Relaxed surfaces of CrF3 (R-3c)

Miller indices refer to the conventional cell with roughly a = 5.0 Å, c = 13.2 Å. A slab's termination, or an adsorbate's site, needn't be the most stable one. Unless it was free, the lattice is the bulk crystal's, which may come from another functional.

A (10-14) slab (8 Cr and 24 F atoms), relaxed in r2SCAN+U with the first 12 atoms held:
32
Lattice="4.9171 0 0 0 7.2027 0 0 0 24.7609" pbc="T T F"
F 4.011 3.283 10.726
F 0.906 6.884 10.726
F 3.365 0.563 11.415
F 1.552 4.165 11.415
Cr 0 0 12.38
F 0.646 1.801 12.38
Cr 0 3.601 12.38
F 4.271 5.402 12.38
F 3.365 3.038 13.346
F 1.552 6.639 13.346
F 4.011 0.319 14.035
F 0.906 3.92 14.035
F 4.877 5.722 6.419
F 3.456 4.238 8.133
Cr 4.758 5.749 8.149
F 1.424 6.862 8.251
F 3.876 0.291 8.49
F 0.948 4.341 8.789
F 1.971 2.055 9.525
Cr 2.453 0.224 9.727
Cr 2.502 3.886 9.736
F 3.164 5.668 10.018
F 1.751 1.536 14.745
Cr 2.415 3.317 15.026
Cr 2.464 6.98 15.033
F 2.943 5.149 15.237
F 3.988 2.877 15.957
F 1.051 6.925 16.281
F 3.5 0.352 16.5
Cr 0.162 1.463 16.618
F 1.472 2.973 16.637
F 0.037 1.483 18.349

A (01-12) slab (6 Cr and 18 F atoms), relaxed in r2SCAN+U:
24
Lattice="4.9171 0 0 0 5.2632 0 0 0 25.0373" pbc="T T F"
F 3.148 3.15 7.208
F 0.931 2.232 8.426
F 1.506 4.907 8.398
Cr 2.496 3.294 8.854
Cr 0.06 0.68 9.009
F 3.412 1.666 9.378
F 4.021 4.365 9.379
F 0.701 0.839 10.737
F 1.841 3.47 10.726
F 4.008 2.606 12.049
F 3.384 5.248 12.04
Cr 0 1.004 12.519
Cr 2.459 3.636 12.519
F 1.533 2.023 12.998
F 0.909 4.665 12.989
F 4.216 1.169 14.3
F 3.076 3.801 14.311
F 1.505 0.342 15.659
F 0.897 2.906 15.658
Cr 4.857 1.328 16.028
Cr 2.421 3.977 16.183
F 3.411 2.364 16.639
F 3.986 5.04 16.611
F 1.769 4.122 17.83

A (10-14) slab (8 Cr and 24 F atoms), relaxed in r2SCAN+U:
32
Lattice="4.9171 0 0 0 7.2027 0 0 0 24.0723" pbc="T T F"
F 3.793 1.235 6.97
F 1.124 4.836 6.969
Cr 2.542 0.778 8.134
F 1.828 2.546 8.055
Cr 2.376 4.379 8.134
F 3.089 6.147 8.056
F 0.921 0.199 9.073
F 3.996 3.8 9.073
F 3.378 1.067 9.778
F 1.539 4.668 9.777
Cr 0.031 0.491 10.723
F 0.639 2.301 10.724
Cr 4.886 4.092 10.723
F 4.278 5.903 10.724
F 3.342 3.534 11.691
F 1.575 7.136 11.691
F 4.034 0.801 12.381
F 0.883 4.402 12.381
Cr 2.489 0.243 13.349
F 1.82 2.034 13.348
Cr 2.428 3.844 13.349
F 3.097 5.635 13.348
F 3.998 3.268 14.295
F 0.919 6.869 14.295
F 3.38 0.535 15
F 1.537 4.136 15
Cr 4.834 3.557 15.938
Cr 0.083 7.159 15.938
F 0.631 1.789 16.017
F 4.286 5.391 16.016
F 3.583 3.1 17.102
F 1.334 6.702 17.103

A (11-26) slab (14 Cr and 42 F atoms), relaxed in r2SCAN+U with the first 22 atoms held:
56
Lattice="7.2027 0 0 -3.3568 7.8273 0 0 0 25.8022" pbc="T T F"
F -0.074 2.894 10.648
F -1.312 5.779 10.648
F 0.808 0.346 10.823
F 0.17 7.795 11.688
F 2.29 2.363 11.862
F 1.053 5.248 11.862
Cr 0.489 1.754 12.078
Cr 4.091 1.754 12.078
F 5.891 1.145 12.294
F 3.772 6.088 12.294
F 4.654 3.54 12.469
F 0.17 3.162 13.334
F 1.053 0.615 13.508
F -1.067 5.557 13.508
Cr 0.734 4.948 13.724
Cr 4.335 4.948 13.724
F 3.772 1.454 13.94
F 2.534 4.339 13.94
F 1.297 6.734 14.115
F 4.016 6.356 14.98
F 6.136 0.923 15.154
F 4.898 3.809 15.154
F 2.185 7.488 6.539
F 3.303 4.206 7.378
F 4.395 1.724 7.66
F -0.205 1.556 8.13
Cr 5.537 0.276 8.162
F -1.445 3.844 8.555
F 3.752 6.887 8.615
Cr 3.893 3.226 8.728
F 0.447 7.374 8.829
Cr 0.307 3.204 8.856
F 2.073 2.559 8.985
F 0.901 4.944 9.236
F 3.536 4.616 10.045
F 4.485 2.021 10.232
Cr 0.496 6.38 10.444
Cr 4.055 6.391 10.42
F 2.27 7.089 10.449
Cr 0.769 0.311 15.383
Cr 4.329 0.323 15.359
F -0.803 7.441 15.356
F 0.339 4.68 15.569
F 1.289 2.085 15.759
F 3.924 1.762 16.564
F 2.752 4.144 16.816
Cr 4.519 3.501 16.947
F 1.009 7.161 16.975
Cr 0.933 3.474 17.075
F -0.934 2.86 17.246
F -2.301 7.636 17.188
Cr -0.723 6.423 17.641
F -2.189 5.145 17.704
F 0.422 4.978 18.133
F 1.522 2.496 18.426
F -0.728 7.039 19.264

A (11-20) slab (10 Cr and 30 F atoms), relaxed in r2SCAN+U:
40
Lattice="5.2632 0 0 0.6694 7.1716 0 0 0 25.9267" pbc="T T F"
F 1.701 4.143 6.895
F 4.57 6.613 6.898
F 2.8 1.793 7.393
Cr 2.698 0.001 8.064
Cr 2.902 3.585 8.063
F 3.134 5.378 8.684
F 1.004 0.447 8.937
F 4.596 3.139 8.937
F 3.654 0.478 9.594
F 1.944 3.108 9.593
F 0.502 5.379 9.866
Cr 5.583 3.587 10.496
Cr 0.685 7.17 10.496
F 0.168 1.793 11.131
F 3.975 4.048 11.408
F 2.293 6.708 11.408
F 1.351 4.041 12.048
F 4.917 6.717 12.049
F 2.799 1.793 12.33
Cr 2.632 0 12.963
Cr 2.966 3.586 12.963
F 3.134 5.379 13.597
F 1.016 0.455 13.878
F 4.582 3.13 13.878
F 3.639 0.463 14.519
F 1.958 3.123 14.518
F 5.765 5.379 14.796
Cr 5.247 0.001 15.431
Cr 0.35 3.585 15.431
F 0.167 1.793 16.06
F 3.988 4.063 16.334
F 2.279 6.694 16.333
F 1.337 4.033 16.99
F 4.929 6.725 16.99
F 2.798 1.793 17.243
Cr 3.031 3.587 17.864
Cr 3.234 7.171 17.863
F 3.132 5.379 18.534
F 1.362 0.559 19.028
F 4.232 3.028 19.031
